Relaxed structures: WTeSe on PtTeSe

In the stack, the two sheets are strained by up to about 3% to share a cell.

The stack (Pt3Se7Te7W4), relaxed in r2SCAN+rVV10:
21
Lattice="6.74 0 0 3.37 5.837 0 0 0 23.6347" pbc="T T F"
Te 7.861 1.945 7.031
Te 4.495 3.894 7.03
Te 7.865 5.835 7.03
Pt 0 0 8.419
Pt 3.37 1.946 8.409
Pt 6.741 3.891 8.417
Se 2.251 0.009 9.695
Se 5.611 1.946 9.702
Se 2.249 3.883 9.7
Se 3.678 2.116 13.137
Se 7.055 2.117 13.141
Se 5.363 5.028 13.15
Se 8.733 5.04 13.144
W 0.31 0.171 14.777
W 3.678 0.171 14.777
W 1.995 3.09 14.776
W 5.365 3.085 14.777
Te 3.679 2.116 16.656
Te 7.051 2.116 16.656
Te 5.365 5.034 16.656
Te 8.735 5.035 16.656
